Relaxed structures from a DFT study of the reaction Si-N + NH3 → Si-NH2 + H-N of one molecule with one Si-N bond in hydrogenated amorphous silicon carbonitride (SiCN:H) with 21% H (modelled as Si46N32C26H28)

They can include metastable forms, forms that only their symmetry keeps from distorting, and reference structures, such as a clean host or a free molecule. Many lattices were held, and may come from another functional. Learned potentials proposed many of the starting structures, and made any amorphous part.

A cell of the film after the reaction (26 C, 31 H, 33 N and 46 Si atoms), relaxed in r2SCAN+rVV10:
136
Lattice="11.2786 -0.0256 -0.1867 -0.0251 11.1966 0.0234 -0.1869 0.023 10.8884" pbc="T T T"
N 6.582 1.034 0.216
Si 1.897 2.651 0.224
Si 3.676 5.725 0.234
H 0.114 6.112 0.216
Si 4.719 0.851 0.314
Si 7.104 5.418 0.474
H 2.507 8.032 0.532
Si 0.432 4.705 0.587
C 3.545 7.666 0.615
C 0.852 1.117 0.658
H 1.552 0.303 0.924
Si 9.091 2.942 0.926
N 7.658 3.865 0.999
C 2.292 4.433 1.006
Si 7.105 8.269 0.977
N 7.705 9.926 0.991
H 5.206 4.157 1.096
C 5.274 5.265 1.118
N 7.951 6.766 1.343
N 10.427 4.014 1.405
H 10.563 10.34 1.43
Si 10.749 0.604 1.659
H 4.547 1.023 1.755
H 7.078 3.572 1.781
Si 7.523 0.191 1.871
C 8.974 1.361 1.972
Si 4.287 8.239 2.23
N 5.996 8.261 2.257
H 2.583 1.329 2.356
H 3 10.18 2.668
Si 2.61 3.959 2.784
N 3.966 9.869 2.757
Si 5.157 5.55 2.982
C 2.719 2.108 3.098
Si 10.485 4.5 3.065
Si 8.143 6.41 3.086
H 1.983 8.277 3.196
N 9.863 6.088 3.425
N 4.076 6.987 3.4
H 9.409 8.971 3.353
N 6.927 5.16 3.46
C -0.05 1.022 3.563
H 3.648 1.918 3.631
H 0.597 9.007 3.61
N 1.608 9.148 3.572
Si 9.555 1.782 3.728
N 4.038 4.424 3.674
C 6.758 10.778 3.672
C 0.981 4.175 3.759
Si 6.595 8.816 3.779
N 9.3 3.501 3.893
Si 1.171 2.275 4.084
Si 4.759 10.445 4.209
C 10 8.991 4.28
H 7.03 2.75 4.408
C 7.631 7.501 4.514
Si 7.742 4.028 4.564
Si 10.544 7.171 4.643
Si 10.675 10.756 4.611
H 5.502 2.986 5.096
Si 4.228 7.453 5.071
C 5.327 8.917 5.063
C 9.352 0.728 5.248
Si 2.189 9.547 5.166
H 5.907 1.265 5.293
Si 1.15 5.131 5.322
N 0.843 6.824 5.275
Si 7.657 0.019 5.356
Si 4.162 4.662 5.403
C 3.449 11.035 5.418
H 10.512 3.727 5.454
N 5.12 6.061 5.627
Si 8.772 8.4 5.643
N 1.334 2.138 5.788
H 4.068 2.46 5.867
Si 6.783 6.387 5.938
C 0.764 10.448 5.897
C 4.918 3.155 6.007
N 6.545 1.096 6.068
C 11.064 4.39 6.136
N 2.678 5.002 6.142
Si 1.941 0.615 6.153
N 9.74 7.041 6.25
C 2.885 8.131 6.177
C 7.807 4.861 6.32
C 7.858 9.749 6.536
Si 6.175 9.014 6.671
Si 9.636 5.343 6.827
Si 1.376 7.406 6.906
H 3.511 8.577 6.959
Si 9.728 1.007 7.078
Si 0.679 3.019 7.109
Si 5.862 2.175 7.249
N 6.626 7.459 7.309
Si 3.905 10.968 7.255
H 8.402 1.312 7.578
N 5.059 9.792 7.662
Si 0.537 10.244 7.703
N 10.747 2.16 7.803
Si 2.609 4.949 7.912
N 10.177 10.725 7.918
C 2.152 0.148 7.987
N 1.353 6.108 8.047
N 0.617 8.563 7.958
C 4.587 1.258 8.101
C 2.119 3.239 8.216
Si 8.615 10.009 8.234
Si 7.687 4.364 8.253
H 11.088 8.147 8.26
N 9.414 4.542 8.425
N 6.933 2.776 8.494
H 5.446 10.06 8.555
Si 2.951 1.685 8.755
H 5.077 0.727 8.92
H 4.361 6.333 8.891
N 8.701 8.409 8.937
H 1.118 6.444 8.977
Si 7.194 7.459 8.95
H 3.51 8.578 9.043
Si 10.183 3.139 9.12
H 1.584 3.543 9.124
C 3.833 5.429 9.235
N 7.569 11.07 9.224
H 4.557 4.601 9.286
H 5.969 5.673 9.261
C 7.046 5.66 9.47
Si 7.505 1.577 9.701
H 9.191 8.39 9.836
N 9.017 2.358 10.172
N 0.3 3.542 10.247
C 6.171 8.403 10.167
Si 4.33 8.744 10.255
H 0.343 0.883 10.518
N 3.188 1.847 10.494
Si 6.525 10.35 10.47
N 4.71 10.446 10.626

A cell of the film with the gas or its products, at a minimum along the reaction's path (26 C, 31 H, 33 N and 46 Si atoms), relaxed in r2SCAN+rVV10:
136
Lattice="10.6766 -0.1583 -0.1676 -0.1569 11.6929 0.0446 -0.16 0.0459 11.3852" pbc="T T T"
N 0.71 5.142 0.022
H 1.985 1.304 0.25
Si 6.557 5.153 0.171
H 1.841 7.669 0.222
Si 3.722 9.546 0.167
C 6.669 11.157 0.17
C 3.659 11.333 0.304
H 7.426 0.345 0.43
N 5.624 6.652 0.439
Si 4.71 2.979 0.5
H 1.396 11.07 0.773
H 0.581 5.436 0.992
H 10.521 7.114 1.245
C 9.448 7.332 1.236
H 7.013 3.087 1.345
H 1.892 3.709 1.399
C 6.188 3.814 1.356
Si 9.309 9.148 1.419
N 4.87 9.058 1.519
H 9.825 0.608 1.658
N 3.917 2.087 1.751
Si 6.125 10.304 1.793
H 8.955 6.664 1.939
Si 4.971 7.362 1.932
Si 3.947 0.376 2.003
H 2.584 8.007 1.951
Si 1.012 11.15 2.179
H 2.609 6.288 2.297
H 0.484 1.833 2.37
H 5.96 4.061 2.396
C 7.72 9.515 2.37
N 0.056 9.721 2.429
C 0.026 0.843 2.481
C 3.12 7.235 2.513
H 6.237 0.827 2.606
H 3.884 2.624 2.622
H 6.907 6.042 2.675
C 5.622 -0.021 2.963
H 3.791 4.758 2.984
H 8.027 10.326 3.065
N 2.501 11.478 3.111
C 6.252 6.711 3.248
Si 7.357 8.241 3.686
H 1.348 4.331 3.818
Si 10.369 8.954 3.823
N 3.88 4.819 3.996
Si 10.24 0.39 4.061
H 8.542 1.932 4.067
N 9.033 7.854 4.22
H 0.927 8.369 4.198
N 8.662 0.964 4.369
Si 2.908 7.659 4.353
H 1.394 1.977 4.64
Si 5.191 5.818 4.642
N 9.96 10.384 4.645
H 6.202 1.968 4.759
Si 2.298 4.914 4.804
Si 2.937 11.163 4.79
Si 5.835 0.538 4.945
N 6.436 9.107 4.876
N 4.359 7.181 5.138
C 3.26 9.367 5.065
N 0.637 1.589 5.201
N 1.778 6.571 5.177
H 7.505 6.531 5.574
Si 4.893 8.703 5.568
N 4.233 0.476 5.683
Si 8.749 7.267 5.831
N 1.717 11.12 5.97
Si 8.609 0.837 6.097
H 9.452 2.975 6.111
H 2.061 2.966 6.18
Si 9.958 9.843 6.32
C 2.447 3.965 6.359
C 5.521 5.215 6.396
Si 6.978 9.692 6.438
Si 2.138 9.597 6.55
C 6.894 11.592 6.455
Si 1.024 0.687 6.635
H 6.473 4.687 6.561
N 9.927 6.258 6.599
Si 0.849 7.061 6.562
N 0.617 8.793 6.573
N 8.78 2.47 6.692
C 8.526 8.824 6.904
Si 4.244 3.962 7.032
C 9.881 11.562 6.969
H 7.664 5.99 7.275
C 5.523 8.819 7.32
Si 4.096 0.987 7.469
N 4.938 2.479 7.643
Si 5.54 6.84 7.693
C 2.171 0.992 8.137
Si 2.014 4.681 8.09
C 1.421 6.449 8.237
C 7.311 6.503 8.166
Si 6.929 0.312 8.268
Si 10.2 5.983 8.346
C 2.758 9.517 8.299
Si 8.906 2.702 8.403
N 3.622 4.549 8.465
Si 8.211 8.038 8.58
Si 4.574 9.791 8.589
Si 9.822 -0.088 8.722
N 7.344 1.956 8.842
N 9.107 4.436 8.759
C 4.995 11.595 8.752
N 10.106 1.589 9.077
Si 1.917 11.019 9.069
N 8.055 11.054 9.106
Si 5.825 2.692 9.236
C 4.392 6.897 9.238
Si 2.588 7.744 9.172
N 1.246 3.822 9.325
Si 7.618 5.147 9.338
Si 1.135 2.142 9.378
C 9.777 7.474 9.491
N 0.293 10.674 9.479
C 6.034 4.399 9.836
Si 4.339 5.122 9.82
C 7.265 8.385 10.206
N 4.676 9.312 10.273
Si 5.517 7.825 10.433
Si 0.033 9.194 10.39
Si 5.092 0.216 10.62
N 5.079 1.955 10.62
Si 7.729 10.155 10.559
H 0.739 6.018 10.833
H 10.325 4.664 10.895
Si 8.585 7.209 10.943
C 1.886 8.52 10.887
N 1.61 2.098 10.997
N 7.954 5.633 10.971
N 3.547 4.331 11.191
N 9.361 9.792 11.21
Si 1.868 3.78 11.271

A cell of the film with the gas or its products, at a minimum along the reaction's path (26 C, 31 H, 33 N and 46 Si atoms), relaxed in r2SCAN+rVV10:
136
Lattice="10.6766 -0.1583 -0.1676 -0.1569 11.6929 0.0446 -0.16 0.0459 11.3852" pbc="T T T"
N 3.791 4.31 -0.022
H 0.071 4.916 0.14
Si 6.544 5.167 0.203
Si 3.703 9.551 0.183
C 6.657 11.154 0.191
Si 2.155 3.813 0.312
H 1.819 7.682 0.253
C 3.635 11.344 0.312
H 7.417 0.343 0.439
N 5.616 6.664 0.479
Si 4.816 2.965 0.557
H 1.364 11.125 0.781
H 10.498 7.016 1.254
C 9.444 7.319 1.257
H 7.158 3.139 1.358
C 6.282 3.802 1.395
Si 9.31 9.136 1.434
N 4.856 9.075 1.539
H 9.8 0.639 1.693
N 3.939 2.091 1.766
H 1.947 3.691 1.766
Si 6.12 10.308 1.814
Si 3.938 0.372 2.02
H 8.917 6.669 1.954
Si 4.958 7.382 1.961
H 2.582 8.056 1.976
Si 0.989 11.184 2.19
H 2.566 6.34 2.301
H 0.458 1.863 2.407
H 6.06 4.032 2.441
C 7.714 9.514 2.384
N 0.041 9.749 2.448
C 0.003 0.872 2.512
C 3.106 7.269 2.528
H 6.226 0.832 2.63
H 3.911 2.622 2.642
H 6.892 6.058 2.709
H 3.868 4.874 2.928
C 5.613 -0.018 2.985
H 8.029 10.329 3.071
N 2.484 11.502 3.128
C 6.242 6.731 3.283
Si 7.347 8.257 3.711
H 1.354 4.34 3.801
Si 10.356 8.979 3.843
N 3.912 4.854 3.945
Si 10.223 0.413 4.091
H 8.531 1.957 4.124
N 9.021 7.876 4.246
H 0.92 8.404 4.211
N 8.647 0.983 4.408
Si 2.89 7.682 4.365
H 1.392 1.984 4.678
Si 2.332 4.938 4.741
Si 5.183 5.838 4.677
N 9.944 10.407 4.672
H 6.191 1.974 4.781
Si 2.924 11.181 4.809
N 6.418 9.119 4.901
Si 5.827 0.544 4.97
C 3.247 9.385 5.082
N 0.626 1.608 5.236
N 1.754 6.581 5.156
N 4.331 7.191 5.168
H 7.48 6.551 5.594
Si 4.874 8.712 5.592
N 4.223 0.486 5.708
Si 8.728 7.28 5.853
N 1.706 11.136 5.994
Si 8.599 0.839 6.135
H 9.493 2.946 6.177
H 2.1 3.022 6.18
C 2.556 4.006 6.273
Si 9.938 9.853 6.345
C 5.491 5.235 6.458
Si 0.819 7.071 6.547
Si 6.96 9.696 6.465
C 6.878 11.596 6.482
H 6.452 4.725 6.62
N 9.901 6.269 6.613
N 0.599 8.803 6.578
Si 2.121 9.605 6.565
Si 1.004 0.693 6.662
N 8.793 2.457 6.739
C 8.507 8.832 6.929
C 9.868 11.566 7.012
Si 4.246 3.965 7.104
H 7.639 6.002 7.304
C 5.5 8.818 7.345
Si 4.094 0.99 7.495
N 4.944 2.478 7.677
Si 5.517 6.848 7.731
Si 1.99 4.72 7.903
C 2.16 0.985 8.172
C 1.406 6.456 8.215
C 7.285 6.516 8.194
Si 6.919 0.31 8.296
C 2.74 9.515 8.316
Si 8.916 2.7 8.445
Si 10.177 5.998 8.37
N 0.84 3.692 8.592
N 3.485 4.412 8.579
Si 8.191 8.046 8.606
Si 4.555 9.791 8.611
Si 9.798 -0.101 8.773
N 9.043 4.445 8.772
C 4.98 11.593 8.776
N 7.342 1.949 8.872
Si 1.892 11.005 9.085
N 8.028 11.031 9.125
N 10.072 1.545 9.198
Si 2.561 7.734 9.183
Si 1.097 2.166 9.303
Si 5.834 2.689 9.267
C 4.347 6.863 9.266
H 0.503 4.195 9.432
Si 7.581 5.154 9.364
C 9.759 7.481 9.503
N 0.277 10.657 9.497
C 5.989 4.405 9.86
Si 4.276 5.087 9.869
C 7.244 8.375 10.233
N 4.654 9.297 10.289
Si 0.014 9.18 10.407
Si 5.494 7.809 10.457
Si 5.087 0.209 10.642
Si 7.708 10.141 10.583
N 5.097 1.948 10.652
N 1.657 2.37 10.904
C 1.865 8.519 10.902
N 7.929 5.634 10.991
Si 8.577 7.198 10.964
N 0.849 5.044 11.129
H 1.129 6.02 11.178
N 9.345 9.784 11.225
H 2.108 1.552 11.321

A cell of the film after the reaction (26 C, 31 H, 33 N and 46 Si atoms), relaxed in r2SCAN+rVV10:
136
Lattice="10.6766 -0.1583 -0.1676 -0.1569 11.6929 0.0446 -0.16 0.0459 11.3852" pbc="T T T"
N 3.79 4.337 0.001
Si 2.127 3.886 0.234
Si 6.528 5.159 0.216
H 1.844 7.656 0.25
Si 3.711 9.54 0.193
C 6.663 11.151 0.199
C 3.634 11.334 0.317
H 7.428 0.339 0.442
N 5.619 6.664 0.494
Si 4.783 2.971 0.583
H 1.367 11.122 0.787
H 10.492 7 1.292
C 9.439 7.307 1.279
H 7.136 3.125 1.366
C 6.264 3.792 1.409
Si 9.312 9.126 1.446
N 4.867 9.079 1.552
H 9.799 0.629 1.706
H 1.874 3.766 1.683
N 3.887 2.092 1.772
Si 6.128 10.311 1.827
Si 3.929 0.371 2.026
H 8.905 6.662 1.976
Si 4.971 7.387 1.975
H 2.596 8.066 1.988
Si 0.99 11.177 2.196
H 2.58 6.348 2.309
H 0.46 1.858 2.404
C 7.722 9.514 2.401
C 0.007 0.867 2.518
H 6.05 4.026 2.455
C 3.12 7.276 2.537
N 0.044 9.742 2.458
H 6.226 0.844 2.638
H 3.82 2.626 2.645
H 6.901 6.055 2.722
H 3.925 4.91 2.899
C 5.615 -0.009 2.99
H 8.042 10.33 3.084
N 2.486 11.488 3.138
C 6.258 6.733 3.299
Si 7.365 8.253 3.73
H 1.387 4.336 3.775
N 3.945 4.866 3.916
Si 10.366 8.983 3.858
Si 10.242 0.419 4.103
H 8.594 1.985 4.147
H 0.946 8.438 4.228
N 9.04 7.869 4.269
N 8.669 1.007 4.429
Si 2.9 7.683 4.373
H 1.454 1.927 4.674
Si 2.363 4.951 4.705
Si 5.197 5.837 4.689
N 9.94 10.41 4.682
H 6.205 1.969 4.809
Si 2.934 11.168 4.818
N 6.432 9.106 4.921
Si 5.836 0.536 4.986
N 1.749 6.583 5.135
C 3.266 9.378 5.094
N 0.67 1.592 5.234
N 4.334 7.179 5.191
H 7.504 6.531 5.607
Si 4.886 8.7 5.609
N 4.23 0.48 5.72
Si 8.752 7.26 5.877
N 1.714 11.112 5.997
H 2.149 3.06 6.147
Si 8.63 0.83 6.152
C 2.615 4.041 6.233
H 8.529 3.2 6.254
Si 9.946 9.847 6.353
C 5.496 5.232 6.485
Si 0.825 7.062 6.545
Si 6.973 9.682 6.487
C 6.896 11.584 6.493
N 9.919 6.235 6.643
N 0.603 8.794 6.584
Si 2.132 9.589 6.577
Si 1.027 0.677 6.664
H 6.459 4.732 6.66
N 8.877 2.417 6.802
C 8.524 8.818 6.949
C 9.886 11.564 7.024
Si 4.247 3.961 7.128
H 7.654 5.992 7.323
C 5.51 8.809 7.363
Si 4.092 0.981 7.509
H 0.206 3.367 7.452
N 4.947 2.472 7.694
Si 5.527 6.845 7.748
Si 1.99 4.734 7.862
C 2.168 0.964 8.181
C 1.439 6.464 8.2
C 7.293 6.504 8.21
Si 6.918 0.297 8.313
N 0.782 3.607 8.269
C 2.749 9.504 8.328
Si 10.239 5.939 8.418
Si 8.876 2.671 8.522
N 3.429 4.354 8.619
Si 8.218 8.02 8.624
Si 4.56 9.781 8.625
N 9.025 4.408 8.804
C 4.982 11.585 8.79
Si 9.653 11.573 8.827
N 7.313 1.93 8.937
Si 1.901 10.995 9.104
N 8.037 11.024 9.136
N 10.066 1.537 9.192
Si 1.068 2.216 9.225
Si 2.571 7.725 9.19
Si 5.807 2.681 9.3
C 4.348 6.848 9.272
Si 7.572 5.144 9.381
C 9.778 7.443 9.529
N 0.283 10.636 9.507
C 5.971 4.403 9.867
Si 4.254 5.078 9.872
C 7.256 8.361 10.243
N 4.665 9.284 10.301
Si 0.026 9.159 10.422
Si 5.503 7.796 10.466
Si 7.715 10.129 10.592
Si 5.086 0.206 10.656
N 5.059 1.947 10.679
N 1.665 2.467 10.789
C 1.879 8.506 10.912
H -0.113 4.773 11.021
N 0.858 5.091 10.954
N 7.917 5.619 11.009
Si 8.583 7.176 10.984
H 2.183 1.662 11.156
N 9.352 9.769 11.235
H 0.899 6.018 11.371

A cell of the film with the gas or its products, at a minimum along the reaction's path (26 C, 31 H, 33 N and 46 Si atoms), relaxed in r2SCAN+rVV10:
136
Lattice="11.2932 -0.0652 0.0186 -0.0687 11.1147 0.2766 0.0202 0.2723 11.0325" pbc="T T T"
N 8.834 1.59 0.182
N 8.253 5.875 0.376
C 5.577 1.444 0.485
Si 1.49 2.805 0.453
N 2.699 11.035 0.512
Si 6.931 9.174 0.572
C 5.252 9.859 0.73
Si 9.912 2.894 0.769
C 4.569 4.526 0.784
Si 2.937 5.49 0.868
N 11.096 10.92 0.866
H 10.86 7.315 0.965
Si 4.311 8.276 1.146
N 11.206 6.38 1.169
H 9.204 8.985 1.156
C 8.549 9.871 1.208
C 6 7.384 1.358
C 2.847 2.291 1.542
N 0.124 2.384 1.476
Si 4.605 2.779 1.48
Si 5.749 0.088 1.814
Si 2.811 0.499 1.91
Si 5.634 5.446 1.883
Si 0.043 0.734 2.128
H 10.572 4.323 2.086
Si 8.369 5.411 2.062
C 9.565 3.969 2.236
N 6.985 4.439 2.262
H 2.524 2.802 2.46
N 3.498 8.38 2.696
C 2.28 5.769 2.769
Si 0.419 6.207 2.765
C 4.275 0.053 2.864
N 1.454 0.158 2.906
Si 8.565 10.648 2.949
N 8.042 6.886 3.039
N 6.967 11.115 3.156
C 9.935 0.79 3.289
C 5.072 2.812 3.305
H -0.007 4.922 3.28
Si 6.32 7.394 3.256
C 5.022 6.051 3.455
Si 9.782 2.669 3.603
Si 6.849 3.334 3.595
Si 3.446 6.923 3.644
H 1.831 3.21 3.878
Si 4.104 9.501 3.858
C 10.772 7.268 3.991
H 11.236 8.264 4.046
N 5.769 8.831 4.123
N 8.194 2.577 4.235
Si 4.567 1.258 4.267
Si 4.85 4.418 4.316
Si 2.224 4.573 4.261
Si 8.925 7.635 4.321
C 8.731 9.553 4.481
N 6.372 4.274 4.912
Si 6.835 10.06 4.876
Si 1.786 11.068 4.898
N 2.868 9.706 5.093
C 5.907 0.454 5.31
C 2.973 1.297 5.286
N 10.501 3.048 5.292
N 1.09 5.186 5.301
Si 9.737 11.003 5.285
H 6.729 1.165 5.417
H 2.534 2.278 5.429
N 3.586 4.48 5.424
N 3.377 7.148 5.412
Si 0.087 6.578 5.535
N 7.978 6.837 5.627
Si 8.846 2.662 5.838
Si 7.095 5.311 5.943
C 0.208 11.046 5.937
H 0.29 0.969 6.039
H 5.552 0.299 6.341
H 3.23 0.94 6.297
N 8.917 0.916 6.336
Si 0.261 4.122 6.346
H 7.748 7.546 6.334
H 5.463 8.381 6.35
H 7.037 9.46 6.278
Si 2.694 8.519 6.363
N 8.183 4.1 6.527
Si 3.877 5.883 6.511
C 0.906 7.874 6.503
H 0.127 8.619 6.711
H 0.347 10.432 6.831
C 10.686 5.542 7.039
N 5.706 5.804 6.972
N 4.743 8.758 6.968
H 4.912 9.764 7.004
Si 9.254 4.689 7.679
Si 0.798 6.585 7.814
N 1.187 3.647 7.909
H 4.945 8.425 7.911
H 6.969 7.822 7.971
Si 8.884 1.107 8.072
C 2.687 6.096 8.069
C 2.569 9.113 8.237
C 9.687 2.809 8.283
H 4.548 3.419 8.307
Si 6.66 6.42 8.276
H 1.602 9.611 8.343
H 6.497 1.054 8.496
N 8.232 5.683 8.645
H 3.321 9.838 8.574
Si 2.515 4.482 8.932
N 7.361 1.247 9
Si 0.009 3.137 9.096
H 10.488 10.68 9.13
H 4.401 0.491 9.166
H 9.061 2.931 9.169
N 4.182 3.838 9.167
Si 2.438 7.6 9.375
N 9.625 11.12 9.444
C 0.584 7.173 9.526
H 8.092 8.862 9.549
H 11.188 7.958 9.634
H 1.032 10.714 9.604
N 5.905 6.243 9.792
N 1.079 2.131 10.067
Si 5.42 4.593 10.179
Si 8.447 4.947 10.185
N 7.356 8.597 10.192
N 7.035 3.833 10.283
C 10.293 4.348 10.373
Si 1.231 0.462 10.501
Si 7.197 2.132 10.527
H 4.3 7.058 10.482
Si 4.45 0.399 10.65
Si 0.219 5.803 10.724
C 1.793 4.782 10.777
Si 9.587 0.256 10.91
Si 6.949 7.106 10.891
C 3.388 7.429 10.994

A cell of the film with the gas or its products, at a minimum along the reaction's path (26 C, 31 H, 33 N and 46 Si atoms), relaxed in r2SCAN+rVV10:
136
Lattice="11.2932 -0.0652 0.0186 -0.0687 11.1147 0.2766 0.0202 0.2723 11.0325" pbc="T T T"
N 8.802 1.564 0.152
N 8.232 5.822 0.346
C 5.477 1.422 0.366
Si 1.446 2.75 0.407
N 2.628 10.975 0.494
Si 6.904 9.124 0.562
C 5.205 9.816 0.614
Si 9.877 2.854 0.729
C 4.533 4.481 0.74
Si 2.906 5.441 0.813
N 11.048 10.867 0.823
H 10.811 7.288 0.909
N 11.192 6.367 1.115
Si 4.281 8.232 1.065
H 9.185 8.94 1.157
C 8.517 9.818 1.214
C 5.964 7.34 1.306
N 0.084 2.331 1.433
Si 4.557 2.728 1.418
C 2.8 2.252 1.504
Si 5.699 0.085 1.687
Si 5.606 5.383 1.839
Si 2.761 0.459 1.867
H 10.556 4.28 2.049
Si 8.343 5.356 2.026
Si 11.286 0.617 2.106
C 9.551 3.927 2.206
N 6.96 4.386 2.225
H 2.475 2.763 2.419
N 7.019 0.214 2.635
N 3.473 8.32 2.623
C 2.238 5.728 2.731
Si 0.38 6.199 2.719
N 1.41 0.13 2.872
Si 8.453 10.671 2.925
N 8.009 6.842 2.989
C 4.172 11.11 3.056
C 5.041 2.749 3.248
Si 6.289 7.338 3.183
C 9.9 0.735 3.272
H 11.222 4.868 3.277
C 5.001 5.99 3.41
Si 6.818 3.264 3.548
Si 9.759 2.621 3.573
Si 3.436 6.869 3.575
Si 4.075 9.455 3.768
H 1.776 3.167 3.869
C 10.721 7.26 3.953
H 11.183 8.255 4.038
N 5.746 8.801 4.002
Si 4.592 1.16 4.186
N 8.176 2.549 4.209
Si 2.174 4.539 4.225
Si 4.811 4.349 4.265
Si 8.865 7.6 4.278
C 8.596 9.534 4.495
Si 1.759 11.039 4.848
N 6.325 4.196 4.877
N 2.809 9.638 5.001
Si 6.758 9.836 5.001
H 6.814 1.055 5.124
C 5.975 0.361 5.195
C 3.012 1.214 5.241
N 10.475 3.01 5.264
N 1.048 5.17 5.269
Si 9.689 10.974 5.272
H 2.618 2.213 5.407
N 3.543 4.454 5.369
N 3.398 7.131 5.369
Si 0.001 6.529 5.496
N 7.934 6.775 5.576
Si 8.817 2.624 5.813
Si 7.047 5.249 5.897
C 0.184 11.009 5.901
H 0.251 0.948 5.962
H 3.273 0.833 6.243
Si 2.52 8.403 6.174
H 5.7 0.366 6.252
N 8.895 0.879 6.312
Si 0.229 4.079 6.311
H 7.681 7.469 6.286
H 6.772 9.106 6.31
N 8.147 4.063 6.491
Si 3.865 5.837 6.473
C 0.797 7.849 6.471
H 0.028 8.596 6.687
H 0.344 10.444 6.827
N 5.665 5.757 6.928
C 10.645 5.496 7.008
Si 9.207 4.652 7.649
H 6.354 9.752 7.646
Si 0.761 6.535 7.772
N 1.147 3.582 7.859
H 6.886 7.796 7.928
C 2.642 6.004 7.995
H 4.172 8.647 8.03
C 3.081 8.776 7.98
H 4.903 10.404 7.995
Si 8.846 1.088 8.055
C 9.649 2.784 8.248
Si 6.603 6.393 8.234
H 2.881 9.83 8.224
H 4.524 3.301 8.304
N 5.82 10.217 8.383
N 8.188 5.661 8.604
H 6.653 0.529 8.662
N 7.338 1.273 8.942
Si 2.481 4.405 8.875
H 4.139 0.532 9.121
H 9.026 2.897 9.137
Si 11.264 3.026 9.075
N 4.15 3.794 9.119
H 5.722 9.546 9.14
H 10.421 10.592 9.106
Si 2.497 7.495 9.265
N 9.577 11.073 9.415
C 0.61 7.167 9.467
H 1.042 10.623 9.545
H 11.229 7.961 9.591
H 8.151 8.794 9.585
N 5.873 6.202 9.76
N 1.035 2.071 10.019
Si 5.39 4.544 10.135
Si 8.414 4.909 10.142
N 7.006 3.802 10.249
N 7.382 8.538 10.193
C 10.269 4.324 10.328
H 4.3 6.989 10.447
Si 1.181 0.394 10.455
Si 7.152 2.095 10.462
Si 4.353 0.375 10.573
C 1.76 4.73 10.725
Si 0.209 5.782 10.672
Si 9.529 0.219 10.886
Si 6.932 7.051 10.86
C 3.37 7.365 10.926

A cell of the film with the gas or its products, at a minimum along the reaction's path (26 C, 31 H, 33 N and 46 Si atoms), relaxed in r2SCAN+rVV10:
136
Lattice="11.2932 -0.0652 0.0186 -0.0687 11.1147 0.2766 0.0202 0.2723 11.0325" pbc="T T T"
N 8.82 1.581 0.207
N 8.252 5.854 0.387
Si 1.487 2.79 0.464
C 5.563 1.403 0.564
Si 6.925 9.162 0.596
N 2.675 11.03 0.587
Si 9.902 2.896 0.766
C 4.569 4.5 0.804
C 5.235 9.834 0.779
Si 2.938 5.468 0.919
N 11.072 10.91 0.872
H 10.935 7.324 1.025
N 11.195 6.364 1.241
Si 4.331 8.267 1.248
H 9.205 8.972 1.153
C 8.545 9.853 1.228
C 6.035 7.368 1.382
N 0.105 2.384 1.454
Si 4.603 2.763 1.517
C 2.844 2.311 1.568
Si 5.639 5.401 1.897
Si 2.774 0.539 1.972
Si 11.275 0.7 2.133
H 10.596 4.302 2.102
Si 8.413 5.371 2.061
C 9.588 3.951 2.247
Si 5.617 11.12 2.164
N 7.005 4.42 2.276
H 2.512 2.842 2.471
C 2.298 5.761 2.829
Si 0.431 6.204 2.837
N 3.578 8.388 2.828
N 1.381 0.313 2.93
Si 8.562 10.606 2.979
N 8.159 6.813 3.057
Si 6.468 7.276 3.196
N 6.926 10.948 3.189
C 4.143 11.138 3.242
C 9.884 0.796 3.296
C 5.063 2.805 3.343
H -0.004 4.912 3.334
C 5.062 6.027 3.471
Si 9.773 2.672 3.623
Si 6.845 3.339 3.622
Si 3.494 6.902 3.692
H 1.83 3.204 3.944
C 10.814 7.273 4.074
H 0.016 8.32 4.129
Si 3.741 9.571 4.088
N 6.06 8.598 4.22
Si 4.571 1.253 4.324
N 8.192 2.593 4.252
Si 2.221 4.572 4.321
Si 4.851 4.408 4.354
Si 8.969 7.617 4.375
C 8.772 9.555 4.552
N 6.374 4.27 4.946
N 2.163 9.545 4.873
Si 6.878 10.058 4.903
Si 1.561 11.123 4.913
H 5.743 8.046 5.025
C 6.015 0.532 5.305
C 2.947 1.208 5.334
H 6.806 1.274 5.259
N 10.485 3.053 5.319
Si 9.69 11.044 5.331
N 1.094 5.189 5.367
H 2.527 2.203 5.482
N 3.592 4.488 5.465
N 3.38 7.157 5.455
Si 0.087 6.577 5.628
N 8.017 6.81 5.675
Si 8.825 2.67 5.861
N 4.269 9.527 5.872
Si 7.097 5.307 5.981
C 0.1 11.174 6.05
H 0.173 1.043 6.258
H 7.729 7.546 6.331
Si 2.585 8.542 6.284
H 5.169 9.233 6.267
H 6.933 9.439 6.334
H 4.111 10.451 6.269
H 5.787 0.418 6.376
H 3.157 0.885 6.37
N 8.847 0.944 6.367
Si 0.255 4.111 6.39
N 8.172 4.093 6.568
Si 3.868 5.89 6.566
C 0.865 7.866 6.646
H 0.075 8.611 6.81
H 0.288 10.437 6.838
N 5.69 5.82 6.984
C 10.688 5.517 7.115
Si 9.236 4.684 7.727
N 1.184 3.602 7.929
Si 0.791 6.568 7.914
H 6.865 7.873 7.985
Si 8.841 1.111 8.103
C 2.682 6.049 8.122
C 3.017 8.909 8.196
C 9.662 2.797 8.332
H 4.541 3.372 8.342
Si 6.614 6.459 8.294
H 4.104 9.047 8.341
H 2.575 9.891 8.426
H 6.463 1.009 8.559
N 8.193 5.7 8.66
Si 2.508 4.44 8.964
N 7.328 1.225 9.051
Si 0.002 3.114 9.116
H 10.458 10.672 9.13
H 4.361 0.463 9.225
H 9.066 2.899 9.24
N 4.177 3.801 9.198
Si 2.516 7.552 9.415
H 8.051 8.873 9.543
N 9.597 11.11 9.454
C 0.633 7.195 9.612
H 1.077 10.654 9.633
H 11.247 7.989 9.709
N 5.886 6.233 9.82
N 1.087 2.104 10.078
Si 5.412 4.578 10.195
Si 8.427 4.939 10.188
N 7.35 8.588 10.216
N 7.019 3.812 10.306
C 10.289 4.36 10.38
Si 1.228 0.435 10.529
Si 7.174 2.11 10.576
H 4.329 7.058 10.593
Si 4.423 0.374 10.707
C 1.789 4.768 10.812
Si 0.227 5.808 10.78
Si 9.567 0.244 10.919
Si 6.954 7.09 10.901
C 3.401 7.412 11.09
